Relaxed structures: Cr3Ag on amorphous ZrO2

The learned potential PET-MAD made the oxide and the electrode by melting and quenching. DFT then relaxed the atoms toward forces of 0.1 eV/Å.

A periodic stack of oxide and electrode (Ag23Cr69O84Zr42), relaxed in r2SCAN:
218
Lattice="10.5 0 0 0 10.5 0 0 0 26.2899" pbc="T T T"
Zr 2.093 2.612 0.12
Zr 2.125 8.249 0.23
Zr 9.738 0.516 0.291
Zr 7.467 2.968 0.564
O 3.434 4.17 0.575
Zr 9.929 5.635 0.57
O 3.78 6.67 0.899
O 5.91 9.653 0.914
O 3.346 1.277 1.109
O 1.085 6.697 1.08
O 0.892 4.074 1.189
O 6.468 7.087 1.206
O 0.789 1.424 1.61
O 6.023 4.386 1.577
O 8.694 9.473 1.564
O 6.064 1.737 1.654
O 8.737 4.351 1.693
O 3.164 9.183 1.715
O 8.626 1.574 1.804
Zr 2.476 5.373 1.971
O 9.204 6.817 2.11
Zr 4.805 8.014 2.209
Zr 7.133 0.06 2.462
Zr 7.419 5.898 2.653
Zr 2.387 0.418 2.781
Zr 10.256 2.746 2.944
Zr 5.421 3.063 3.184
O 3.694 4.36 3.304
Zr 9.628 8.445 3.321
O 0.972 9.354 3.327
O 3.11 6.962 3.411
O 5.916 9.199 3.495
O 5.653 6.656 3.57
O 3.796 1.809 3.745
O 0.871 4.354 3.782
O 6.974 4.268 3.964
O 8.467 9.983 4.048
O 1.252 1.727 4.139
O 6.304 1.403 4.211
O 8.053 7.283 4.236
O 3.422 9.893 4.324
O 9.039 2.395 4.421
O 0.386 7.219 4.763
Zr 2.585 3.235 4.909
Zr 4.358 5.77 4.936
Zr 2.202 8.274 4.948
Zr 6.465 8.034 5.2
Zr 4.639 0.572 5.399
O 4.848 3.732 5.376
Zr 8.073 0.955 5.498
Zr 0.341 5.329 5.602
O 2.511 5.322 5.591
O 4.289 7.746 5.712
O 6.435 9.996 5.932
Zr 7.147 4.252 6.02
O 6.185 6.054 6.047
O 8.953 5.002 6.054
O 1.555 9.738 6.196
O 3.124 1.732 6.26
O 0.974 3.323 6.357
O 9.618 0.45 6.545
Zr 0.969 1.156 6.612
O 7.28 2.354 6.818
Ag 4.307 4.099 7.684
Cr 4.195 8.195 7.667
Cr 2.622 9.454 7.75
Ag 2.121 6.205 8.034
Ag 6.849 9.441 8.094
Cr 3.165 1.539 8.239
Cr 1.149 3.534 8.375
Ag 9.79 5.743 8.504
Ag 6.961 6.635 8.602
Cr 7.113 1.759 8.681
Ag 9.628 0.068 8.761
Cr 4.433 10.39 8.938
Cr 5.424 2.309 9.31
Ag 0.586 8.092 9.518
Cr 4.386 5.841 9.636
Cr 3.386 7.968 9.744
Cr 2.751 3.902 9.787
Ag 7.369 4.155 9.84
Cr 2.22 10.214 9.925
Cr 1.289 1.813 9.964
Cr 5.449 8.348 10.11
Ag 8.424 8.537 10.171
Cr 10.402 3.823 10.347
Cr 8.911 1.942 10.519
Cr 6.55 0.025 10.578
Cr 3.769 1.707 10.741
Cr 1.4 5.678 10.662
Ag 8.89 5.983 11.102
Cr 4.826 3.893 11.205
Cr 10.489 10.228 11.187
Cr 6.522 2.024 11.525
Cr 3.395 5.998 11.493
Ag 6.231 6.194 11.538
Cr 4.61 10.104 11.605
Cr 2.249 0.702 12.088
Ag 2.322 8.482 12.064
Cr 8.504 0.548 12.245
Cr 0.247 1.994 12.218
Cr 2.289 3.508 12.197
Cr 8.721 3.238 12.5
Cr 0.239 4.713 12.514
Ag 10.494 7.437 12.715
Ag 7.671 8.241 12.755
Cr 4.471 2.119 13.05
Cr 6.594 3.917 13.002
Cr 4.526 4.796 13.273
Ag 4.761 7.734 13.302
Cr 0.288 10.124 13.298
Cr 6.079 10.471 13.339
Cr 2.174 5.477 13.444
Cr 8.736 5.525 13.834
Cr 3.511 10.167 13.92
Cr 1.923 1.466 14.189
Cr 9.715 1.688 14.243
Cr 7.13 1.778 14.177
Cr 6.638 5.865 14.323
Cr 0.442 3.581 14.484
Cr 8.404 10.125 14.527
Cr 3.065 3.411 14.76
Ag 2.071 8.077 14.848
Cr 9.403 8.168 15.019
Cr 8.205 3.736 15.147
Cr 4.741 0.997 15.181
Cr 5.465 3.607 15.217
Ag 0.354 6.074 15.432
Cr 7.229 7.958 15.436
Cr 0.254 10.302 15.581
Ag 4.152 6.06 15.665
Ag 4.622 8.722 15.955
Cr 6.802 10.321 16.032
Cr 2.477 0.007 16.133
Cr 0.986 2.128 16.263
Cr 8.828 1.507 16.423
Cr 7.009 5.043 16.465
Cr 2.129 4.535 16.605
Cr 3.498 2.384 16.684
Cr 6.418 2.37 16.677
Cr 8.72 9.276 16.925
Cr 9.984 4.022 17.019
Cr 0.475 8.453 17.031
Ag 8.837 6.599 17.34
Cr 2.483 7.119 17.716
Cr 0.12 0.042 17.816
Ag 4.963 0.251 17.848
Ag 4.788 4.385 17.876
Cr 8.195 3.643 17.975
Ag 6.513 8.016 17.997
Cr 2.311 0.87 18.104
Cr 0.873 6.388 18.101
Cr 7.873 0.776 18.166
Cr 1.896 3.364 18.24
Cr 10.161 1.991 18.48
O 3.293 7.479 19.441
O 3.199 0.237 19.62
O 6.792 1.318 19.667
O 1.917 3.917 20.047
O 8.339 4.034 20.024
O 0.519 6.382 20.047
Zr 10.4 4.401 20.213
O 4.735 5.019 20.241
O 6.981 7.064 20.264
O 10.314 2.241 20.431
Zr 2.903 5.706 20.501
Zr 1.716 1.362 20.695
Zr 6.637 5.128 20.683
O 5.258 9.749 20.653
Zr 8.308 1.938 20.899
Zr 3.334 8.964 20.851
O 1.318 9.744 20.869
Zr 5.349 1.255 21.197
O 3.524 2.217 21.262
Zr 0.191 8.119 21.28
O 8.864 8.906 21.407
Zr 6.705 8.551 21.522
O 6.613 3.028 21.582
O 2.108 7.268 21.889
O 7.171 0.222 22.041
O 4.839 7.788 22.141
O 0.289 4.279 22.286
O 2.912 4.889 22.438
O 6.823 5.499 22.649
O 9.293 1.453 22.803
O 1.536 1.7 22.826
O 10.083 6.771 22.811
O 3.221 9.812 22.793
O 5.109 1.914 23.14
Zr 3.293 2.979 23.22
Zr 8.778 10.012 23.241
O 0.244 9.466 23.283
O 8.489 3.884 23.483
Zr 1.375 5.764 23.469
O 7.564 8.146 23.534
Zr 6.477 3.41 23.716
Zr 10.27 2.959 23.89
Zr 8.478 6.022 23.857
Zr 4.224 8.273 23.978
Zr 1.756 0.011 24.118
O 4.707 4.258 24.366
O 1.759 3.784 24.545
O 2.478 7.16 24.696
O 5.639 9.667 24.656
O 3.297 1.66 24.92
O 10.242 5.182 24.871
O 5.508 7.087 25.091
O 0.691 1.43 25.244
O 8.418 10.071 25.267
O 6.3 2.03 25.399
O 3.236 9.595 25.358
O 7.046 4.611 25.487
O 9.067 2.415 25.72
O 8.559 6.929 25.711
Zr 7.073 8.418 25.766
Zr 4.874 0.643 25.917
Zr 5.129 5.304 26.101
O 0.69 9.525 26.127

A periodic stack of oxide and electrode (Ag23Cr69O84Zr42), relaxed in r2SCAN:
218
Lattice="10.5 0 0 0 10.5 0 0 0 26.608" pbc="T T T"
O 10.346 8.306 0.031
Zr 7.856 1.847 0.358
Zr 6.713 8.508 0.385
Zr 4.025 10.453 0.403
Zr 3.627 3.351 0.62
O 7.359 3.865 0.809
O 10.126 4.954 0.85
O 7.14 10.457 0.948
O 5.745 6.717 0.963
O 1.78 2.642 1.147
O 9.713 2.439 1.202
Zr 9.631 6.818 1.246
O 2.176 10.336 1.322
O 2.473 7.611 1.611
O 4.979 9.043 1.589
O 4.584 1.609 1.69
O 4.012 4.813 1.966
O 8.072 8.299 2.011
O 10.308 10.497 1.993
Zr 4.208 7.222 2.358
Zr 8.666 3.843 2.531
O 7.708 1.798 2.587
Zr 8.347 10.219 2.635
Zr 0.938 1.878 2.771
O 8.478 5.895 2.799
O 10.486 7.676 2.934
Zr 1.566 8.978 2.863
Zr 5.55 1.359 3.539
O 10.425 3.474 3.477
O 2.56 2.878 3.804
O 3.454 8.702 3.759
O 6.629 10.127 3.818
O 5.725 3.317 3.875
O 1.501 0.273 3.986
Zr 3.876 4.475 3.997
O 2.527 5.976 4.106
O 5.067 6.353 4.173
Zr 8.885 7.261 4.237
O 9.081 9.512 4.495
O 8.188 3.882 4.552
O 4.067 0.853 4.895
O 1.244 8.565 5.243
O 10.042 6.046 5.273
O 0.332 1.911 5.543
O 7.364 7.757 5.5
Zr 10.006 3.825 5.642
Zr 3.39 9.485 5.591
O 6.701 1.403 5.657
Zr 1.568 6.53 5.731
Zr 2.596 2.253 5.791
Zr 6.707 3.432 5.818
Zr 7.218 9.932 5.809
Zr 0.178 10.355 5.788
O 4.213 3.539 5.866
Zr 5.481 7 6.024
O 1.573 4.298 6.063
O 5.311 9.149 6.198
O 6.337 5.296 6.489
O 3.362 7.352 6.544
O 2.168 0.308 6.629
O 8.93 10.232 6.914
O 8.536 3.556 7.061
Cr 1.114 4.471 7.933
Ag 4.842 4.533 8.037
Cr 1.441 0.217 8.387
Cr 9.667 4.131 8.48
Cr 2.572 7.037 8.583
Cr 9.921 9.999 8.554
Cr 0.419 6.672 8.673
Ag 3.175 2.554 8.845
Cr 8.319 6.927 9.012
Ag 8.491 1.674 9.122
Ag 5.736 1.628 9.239
Cr 0.615 2.438 9.344
Ag 5.51 7.022 9.297
Ag 4.108 9.463 9.377
Ag 7.004 9.486 9.452
Cr 1.483 8.818 9.62
Ag 6.94 4.496 9.935
Cr 1.492 4.891 10.169
Cr 9.5 8.397 10.206
Cr 3.819 4.984 10.256
Cr 9.462 5.713 10.339
Cr 2.202 0.575 10.539
Cr 10.478 0.476 10.65
Cr 3.297 7.031 10.969
Cr 0.944 7.096 11.062
Cr 10.088 3.18 11.213
Cr 4.648 3.318 11.224
Cr 7.498 7.154 11.211
Cr 2.179 2.894 11.387
Ag 7.48 2.207 11.557
Ag 4.696 0.647 11.656
Cr 5.392 8.542 11.775
Cr 5.535 5.89 11.925
Cr 2.826 9 11.899
Cr 8.27 9.703 11.876
Cr 8.341 4.935 12.24
Cr 0.461 4.953 12.316
Cr 0.407 9.322 12.305
Cr 3.143 4.892 12.539
Cr 9.261 7.345 12.729
Cr 2.048 0.649 12.75
Cr 9.787 1.224 12.908
Cr 5.976 4.073 12.936
Cr 1.638 6.828 13.165
Cr 1.222 2.739 13.401
Cr 6.747 8.322 13.359
Cr 4.247 7.312 13.51
Ag 6.654 0.803 13.672
Cr 9.011 3.451 13.68
Ag 3.953 2.502 13.778
Cr 8.752 9.588 13.947
Cr 7.212 5.851 14.029
Cr 2.316 9.022 14.141
Cr 4.461 9.727 14.108
Cr 4.635 5.276 14.489
Cr 10.194 5.55 14.47
Cr 0.285 0.142 14.616
Cr 2.089 4.665 14.633
Cr 0.072 8.049 14.559
Cr 2.417 0.76 15.188
Ag 6.715 3.177 15.24
Cr 8.257 7.399 15.291
Cr 0.166 2.673 15.415
Cr 2.178 6.787 15.432
Cr 5.608 7.517 15.452
Cr 8.561 1.129 15.624
Cr 6.75 9.426 15.686
Cr 8.884 4.71 15.831
Ag 5.008 1.198 16.072
Cr 2.34 2.773 16.129
Cr 3.893 9.141 16.143
Cr 1.427 9.059 16.328
Cr 9.454 9.316 16.405
Cr 0.65 4.872 16.801
Ag 6.474 5.46 16.793
Cr 10.284 7.041 16.835
Ag 3.539 4.984 17.022
Cr 0.393 0.831 17.068
Cr 9.432 2.762 17.199
Cr 8.195 0.283 17.424
Cr 2.583 0.478 17.549
Cr 1.847 7.217 17.663
Ag 7.655 7.899 17.913
Ag 6.818 2.716 17.997
Cr 1.053 2.995 18.045
Ag 4.779 7.338 17.988
Ag 5.562 10.088 18.191
Ag 4.044 2.591 18.356
Ag 8.687 5.085 18.459
Cr 2.676 9.226 18.647
Cr 0.476 9.692 18.557
Ag 5.483 4.797 19.246
O 2.338 6.69 19.505
Zr 0.938 5.273 19.722
O 1.363 3.212 19.959
O 8.033 8.328 20.202
O 8.221 1.525 20.3
O 10.383 10.266 20.323
O 9.785 5.993 20.422
O 3.334 9.009 20.383
O 6.019 10.383 20.486
O 3.687 1.562 20.586
Zr 10.33 1.953 20.749
Zr 7.927 10.107 21.042
Zr 7.134 3.116 21.12
O 4.842 6.089 21.099
Zr 3.173 7.079 21.3
Zr 2.993 3.172 21.503
Zr 8.443 6.879 21.55
Zr 4.321 10.434 21.487
O 9.324 3.403 21.68
O 2.109 5.096 21.674
O 7.408 5.004 21.815
O 1.422 1.951 22.206
O 5.201 3.606 22.23
Zr 0.456 9.645 22.205
O 1.502 7.88 22.299
O 9.493 0.686 22.518
O 6.659 7.394 22.483
O 9.269 8.506 22.552
Zr 5.644 5.707 22.944
O 4.251 8.664 22.864
O 2.301 10.183 22.892
O 6.987 10.18 22.891
O 7.335 2.337 23.021
O 4.491 1.059 23.265
O 9.067 6.136 23.548
O 3.537 6.376 23.503
O 3.116 3.292 23.634
Zr 8.79 4.082 23.561
Zr 6.019 8.697 23.928
Zr 2.496 1.31 24.116
Zr 2.022 5.099 24.105
Zr 2.473 8.345 24.091
Zr 8.273 0.705 24.17
Zr 5.4 2.654 24.21
O 0.24 4.193 24.256
O 6.839 4.483 24.326
O 0.325 9.402 24.367
O 1.162 6.878 24.735
Zr 9.553 7.751 24.682
O 5.834 6.821 24.83
O 7.837 8.969 25.034
O 8.922 2.825 25.23
O 6.657 1.468 25.327
O 0.998 1.553 25.428
O 2.577 9.859 25.498
O 3.861 1.711 25.744
O 5.23 9.374 25.685
O 4.939 4.062 25.819
O 9.178 0.454 26.004
O 2.217 4.357 25.976
Zr 6.493 5.362 26.242
Zr 0.32 3.396 26.273
O 8.193 6.733 26.319
Zr 0.552 10.246 26.448

A periodic stack of oxide and electrode (Ag23Cr69O84Zr42), relaxed in r2SCAN:
218
Lattice="10.5 0 0 0 10.5 0 0 0 26.8807" pbc="T T T"
Zr 1.712 5.615 0.096
Zr 8.056 9.585 0.127
O 4.592 10.326 0.098
Zr 3.626 8.614 0.243
Zr 7.666 2.801 0.409
O 0.462 0.958 0.486
Zr 1.925 2.372 0.746
O 5.849 1.848 0.865
O 4.813 6.895 0.907
O 8.335 0.935 1.086
O 6.247 4.446 1.081
O 2.311 7.279 1.294
O 0.158 6.065 1.491
O 7.815 6.853 1.464
O 6.583 9.243 1.464
O 2.193 4.227 1.657
Zr 4.636 3.57 1.843
O 3.427 1.439 1.928
O 9.347 9.206 1.855
Zr 5.345 0.282 2.228
Zr 9.934 0.748 2.324
O 8.606 3.236 2.318
Zr 8.979 5.361 2.256
O 3.951 9.156 2.364
Zr 0.562 7.893 2.495
O 1.011 2.102 2.757
Zr 4.061 7.113 3.047
Zr 7.665 8.278 3.041
O 1.01 9.92 2.97
O 3.944 5.06 3.17
O 5.511 2.41 3.261
O 6.074 7.09 3.443
O 9.459 7.169 3.45
Zr 2.441 0.751 3.619
O 6.907 10.262 3.595
Zr 1.835 4.245 3.821
O 10.319 4.463 3.755
O 1.992 7.332 3.897
O 9.342 1.133 4.311
O 7.714 5.037 4.337
O 2.986 2.714 4.374
O 4.254 0.291 4.469
Zr 8.728 3.267 4.471
Zr 4.951 2.826 5.197
O 4.321 7.062 5.182
O 7.683 8.275 5.175
Zr 6.31 6.275 5.383
Zr 7.378 0.062 5.465
O 7.054 2.131 5.453
O 1.815 0.519 5.621
O 2.122 5.084 5.59
O 5.431 4.579 5.935
Zr 2.303 7.018 5.893
O 10.024 2.976 6.033
Zr 0.026 1.091 6.239
O 9.214 9.996 6.311
O 0.299 7.267 6.446
Zr 3.864 10.423 6.46
O 5.843 9.992 6.582
O 4.303 1.861 6.82
Zr 9.019 7.966 6.796
O 2.962 8.677 6.983
O 7.343 6.713 7.198
Ag 7.871 2.397 7.643
Ag 10.402 4.941 7.95
Ag 5.09 3.391 8.379
Ag 1.044 8.811 8.591
Ag 4.587 7.383 8.661
Ag 6.547 9.849 8.729
Ag 9.459 0.294 8.865
Ag 1.705 0.929 9.111
Cr 7.487 6.874 9.117
Ag 2.093 3.683 9.173
Ag 2.076 6.447 9.486
Cr 7.382 4.227 9.595
Cr 9.706 2.919 9.666
Cr 9.071 8.292 9.864
Cr 7.382 1.583 10.084
Cr 9.017 5.74 10.063
Cr 3.932 1.917 10.327
Cr 4.361 5 10.441
Cr 3.818 9.539 10.403
Cr 6.263 8.289 10.803
Cr 0.556 9.868 11.037
Cr 7.969 9.964 11.034
Cr 5.718 3.28 11.118
Cr 5.522 0.512 11.238
Cr 8.508 3.547 11.303
Cr 0.493 4.69 11.318
Cr 4.248 7.069 11.279
Cr 0.083 7.156 11.278
Cr 0.842 2.339 11.366
Cr 6.729 5.577 11.423
Cr 9.504 1.054 11.582
Cr 2.776 0.652 11.77
Cr 3.017 3.494 11.814
Cr 8.002 7.397 11.9
Cr 2.466 5.889 12.064
Cr 2.036 8.56 12.106
Cr 4.398 9.312 12.428
Cr 7.167 1.645 12.454
Cr 9.19 5.418 12.73
Cr 9.758 8.858 12.739
Cr 4.867 5.077 12.879
Cr 4.497 2.322 13.007
Cr 6.878 9.566 12.989
Cr 5.769 7.323 13.178
Cr 0.6 0.286 13.298
Cr 9.544 2.666 13.292
Cr 7.103 3.726 13.35
Cr 0.946 4.123 13.532
Cr 0.782 6.486 13.511
Cr 2.043 2.023 13.668
Cr 3.293 7.287 13.871
Cr 8.604 0.333 14.019
Cr 7.264 5.888 14.115
Cr 3.097 10.269 14.19
Cr 3.153 4.406 14.329
Cr 5.826 0.924 14.373
Cr 7.977 8.268 14.461
Cr 1.227 8.669 14.472
Cr 5.298 8.878 14.797
Cr 5.483 3.619 14.882
Cr 9.473 4.535 14.898
Cr 9.658 7.062 15.067
Cr 10.376 1.851 15.246
Cr 4.735 6.142 15.251
Cr 7.847 2.395 15.402
Cr 3.663 2.062 15.481
Cr 9.999 9.661 15.494
Cr 1.648 6.316 15.708
Cr 7.281 10.287 15.67
Cr 1.804 0.385 15.829
Cr 1.657 3.371 15.769
Cr 6.482 7.26 15.915
Cr 3.339 8.517 15.879
Cr 7.197 4.689 16.087
Cr 4.616 0.215 16.335
Cr 1.086 8.15 16.659
Cr 6.106 2.013 16.781
Cr 9.372 3.332 16.868
Ag 4.549 4.288 17.248
Ag 8.56 8.329 17.405
Ag 9.81 5.826 17.477
Ag 8.672 0.799 17.631
Ag 3.857 6.893 17.917
Ag 5.835 9.024 17.92
Ag 0.81 1.83 17.971
Cr 7.452 3.309 17.971
Ag 1.84 4.525 18.12
Ag 3.514 1.924 18.156
Ag 6.726 6.135 18.335
Ag 2.985 9.638 18.319
Ag 0.2 9.719 18.67
Ag 1.285 7.201 19.033
Zr 6.085 1.252 19.757
O 7.335 2.992 19.826
O 7.732 0.272 20.156
O 5.047 6.469 20.189
O 2.536 4.654 20.431
O 4.718 2.544 20.778
Zr 4.442 4.646 20.803
O 10.435 2.978 21.128
O 7.394 8.094 21.059
Zr 5.286 8.27 21.104
O 0.106 10.054 21.064
O 5.139 10.372 21.098
O 1.056 6.832 21.183
O 9.217 5.215 21.402
Zr 0.822 4.849 21.547
Zr 8.363 3.281 21.583
Zr 8.63 9.774 21.62
O 2.492 0.126 21.988
O 6.681 4.847 21.972
Zr 1.498 8.642 22.038
O 3.51 8.028 22.106
Zr 0.735 1.324 22.212
Zr 7.972 6.546 22.329
Zr 4.11 1.28 22.395
O 9.064 1.314 22.448
O 2.38 2.642 22.443
O 9.531 7.997 22.548
O 6.536 2.183 22.698
O 4.168 5.059 22.771
O 5.879 7.626 23.04
O 7.544 9.956 23.339
O 0.739 4.543 23.547
O 0.612 9.742 23.65
O 8.304 3.677 23.661
O 1.668 7.405 23.747
Zr 5.912 4.035 23.769
Zr 3.657 6.766 23.869
O 4.769 0.24 24.105
O 4.24 2.771 24.102
Zr 7.827 1.5 24.167
O 0.672 1.849 24.166
O 8.765 6.246 24.199
Zr 2.236 3.329 24.442
Zr 10.258 7.752 24.503
Zr 6.031 9.139 24.497
O 5.873 5.545 25.041
Zr 9.61 4.435 25.125
O 2.856 5.405 25.248
O 4.346 8.054 25.242
O 6.458 2.763 25.385
Zr 0.887 0.157 25.485
O 6.976 0.239 25.669
O 8.976 2.38 25.723
O 2.557 1.45 25.751
O 0.212 6.237 25.792
O 9.691 9.277 25.779
Zr 4.772 1.554 25.899
O 7.074 8.07 25.907
O 0.961 3.726 26.214
O 1.948 9.154 26.204
O 3.806 3.203 26.849
O 8.516 4.745 26.855
Zr 6.464 6.243 26.87

A periodic stack of oxide and electrode (Ag23Cr69O84Zr42), relaxed in r2SCAN:
218
Lattice="10.5 0 0 0 10.5 0 0 0 26.744" pbc="T T T"
Zr 7.274 6.302 0.195
Zr 3.776 7.144 0.384
O 2.602 0.438 0.466
Zr 9.771 3.969 0.499
Zr 8.846 9.137 0.615
O 1.009 2.672 0.696
O 4.844 8.948 0.671
O 8.62 2.121 0.766
O 2.026 8.152 0.958
Zr 6.521 2.11 1.174
O 0.592 5.203 1.205
O 5.356 6.113 1.198
O 0.056 10.383 1.248
O 7.297 7.921 1.49
O 3.133 3.841 1.717
O 9.841 7.762 1.659
O 8.284 5.308 1.762
O 6.096 3.821 1.977
O 7.919 10.274 2.029
O 5.205 0.824 2.094
Zr 2.068 9.833 2.171
Zr 1.116 6.753 2.387
O 3.355 6.741 2.533
Zr 5.971 9.338 2.506
Zr 9.483 1.207 2.571
O 9.873 3.26 2.698
Zr 4.468 4.94 2.824
Zr 1.521 3.252 2.924
O 1.284 1.09 3.202
O 7.528 2.013 3.199
Zr 8.441 7.242 3.23
O 3.959 9.518 3.333
Zr 7.711 4.072 3.415
O 1.663 8.526 3.612
O 1.673 5.104 3.652
O 6.306 7.837 3.869
O 3.746 3.006 3.993
O 10.326 6.81 3.964
O 5.931 4.586 4.229
Zr 4.439 1.073 4.255
O 6.252 10.39 4.41
O 8.146 5.726 4.531
O 9.514 0.952 4.569
Zr 3.46 7.746 4.649
O 8.703 8.634 4.625
O 3.855 5.723 4.846
O 1.115 3.041 5.05
Zr 7.593 1.355 5.275
O 2.942 0.536 5.414
Zr 0.984 0.949 5.464
O 8.134 3.341 5.462
O 5.579 2.058 5.679
Zr 1.654 4.97 5.705
Zr 4.8 3.991 5.825
O 1.885 7.171 5.831
Zr 10.289 7.821 5.796
Zr 6.87 8.672 5.802
O 4.786 8.364 6.195
O 0.41 9.652 6.151
O 10.347 5.566 6.441
Zr 8.316 5.131 6.523
O 7.705 10.344 6.562
O 8.266 7.298 6.729
O 3.084 4.188 6.867
O 6.18 5.002 6.882
Ag 2.211 8.021 8.016
Ag 9.059 2.779 8.13
Ag 3.507 0.252 8.172
Cr 5.207 8.271 8.157
Ag 6.438 0.682 8.265
Ag 9.492 0.071 8.408
Ag 1.237 1.82 8.423
Cr 5.92 6.011 8.407
Cr 7.601 7.102 8.551
Ag 3.644 3.285 8.949
Ag 10.176 7.998 9.145
Ag 9.946 5.144 9.272
Cr 3.946 7.852 9.932
Cr 7.27 4.741 10.046
Cr 7.308 9.177 9.99
Cr 1.594 9.802 10.098
Cr 5.046 9.885 10.161
Cr 7.846 1.88 10.294
Cr 5.417 1.863 10.422
Cr 10.158 1.964 10.53
Cr 6.227 7.325 10.522
Cr 1.511 3.897 10.557
Cr 1.881 6.901 10.621
Cr 4.974 5.01 10.699
Cr 2.788 1.301 10.764
Cr 9.243 10.147 11.04
Cr 8.733 6.818 11.082
Cr 8.928 4.206 11.704
Cr 0.368 8.523 11.722
Cr 7.171 0.301 11.809
Cr 2.946 9.418 11.761
Cr 0.715 0.527 11.91
Cr 3.845 2.987 11.869
Cr 6.548 3.039 11.879
Cr 0.279 5.733 11.877
Cr 2.674 5.096 12.099
Cr 6.837 5.773 12.15
Cr 4.204 6.922 12.058
Cr 5.552 8.76 12.122
Cr 1.129 3.079 12.347
Cr 4.947 0.712 12.494
Cr 7.98 8.336 12.452
Cr 9.082 1.975 12.578
Cr 2.03 7.419 12.961
Cr 5.011 4.674 13.139
Cr 2.824 1.154 13.267
Cr 8.647 5.905 13.68
Cr 10.274 7.596 13.694
Cr 9.272 10.226 13.668
Cr 1.276 9.664 13.886
Cr 7.146 1.517 14.003
Cr 9.895 3.859 13.951
Cr 7.355 3.962 14.036
Cr 5.995 7.126 14.004
Cr 1.115 5.374 14.12
Cr 3.913 8.895 14.076
Cr 6.612 9.731 14.116
Cr 4.997 2.576 14.246
Cr 2.837 3.633 14.24
Cr 0.653 1.564 14.295
Cr 3.542 6.255 14.331
Cr 4.785 0.397 14.906
Cr 8.241 8.038 14.917
Cr 8.914 2.031 15.25
Cr 1.855 7.533 15.44
Cr 5.022 4.828 15.481
Cr 2.732 1.734 15.566
Cr 10.128 6.259 15.592
Cr 2.486 9.862 15.684
Cr 10.441 8.804 15.792
Cr 6.451 8.805 16.016
Cr 8.345 10.323 15.989
Cr 7.051 3.292 16.143
Cr 0.252 0.461 16.188
Ag 7.175 6.035 16.203
Cr 6.449 1.183 16.312
Cr 4.452 2.885 16.396
Ag 0.618 3.314 16.355
Ag 2.585 5.113 16.637
Ag 4.265 7.446 16.625
Cr 8.794 8.045 17.421
Ag 4.312 0.095 17.604
Ag 9.045 4.601 17.57
Ag 9.062 1.737 17.971
Ag 0.583 6.546 18.05
Ag 5.053 5.019 18.088
Ag 2.064 8.913 18.052
Cr 9.766 9.405 18.122
Ag 1.69 1.31 18.199
Ag 6.389 7.486 18.511
Ag 7.073 10.157 18.452
Ag 5.961 2.357 18.687
O 0.807 4.204 19.917
O 10.35 9.186 19.97
O 4.37 8.778 20.121
O 3.003 2.022 20.204
O 7.775 4.909 20.185
O 1.861 7.203 20.245
O 4.112 5.32 20.353
Zr 2.61 3.892 20.548
Zr 3.508 0.133 20.584
Zr 9.508 4.184 20.775
O 8.632 2.25 20.871
Zr 9.829 0.433 20.98
O 7.804 10.335 20.956
O 5.765 3.072 21.212
Zr 6.131 5.017 21.194
Zr 3.622 7.201 21.192
Zr 6.245 9.053 21.171
O 5.977 7.046 21.284
O 5.289 0.371 21.542
Zr 0.406 7.786 21.55
O 9.843 6.095 21.646
Zr 6.961 1.6 21.889
O 2.319 9.739 21.864
O 0.578 1.7 21.991
O 10.092 9.529 22.42
O 2.242 4.098 22.502
O 4.568 8.496 22.686
O 9.533 3.836 22.832
O 2.124 7.24 22.823
O 4.474 5.776 22.927
O 7.231 8.505 23.069
O 7.064 5.353 23.21
O 8.2 0.608 23.45
Zr 0.807 2.942 23.503
O 6.678 2.509 23.72
Zr 5.774 7.194 23.667
O 10.022 7.481 23.777
Zr 2.782 9.158 23.812
Zr 9.412 5.613 23.866
Zr 8.908 9.178 24.032
Zr 2.738 5.667 24.188
O 0.789 4.957 24.451
Zr 5.875 4.118 24.595
O 4.114 10.382 24.612
O 3.903 3.968 24.699
O 1.238 9.878 24.864
O 1.969 2.146 25.02
O 3.655 7.534 24.967
Zr 7.999 1.687 25.19
O 9.933 2.471 25.243
O 5.915 6.096 25.424
O 9.267 10.415 25.722
O 8.842 5.301 25.848
O 8.077 7.989 25.782
Zr 0.746 0.846 26.126
O 6.981 3.414 26.089
O 6.615 0.626 26.302
O 2.828 5.483 26.297
Zr 4.529 0.269 26.442
Zr 2.91 3.363 26.5
O 4.616 2.322 26.684
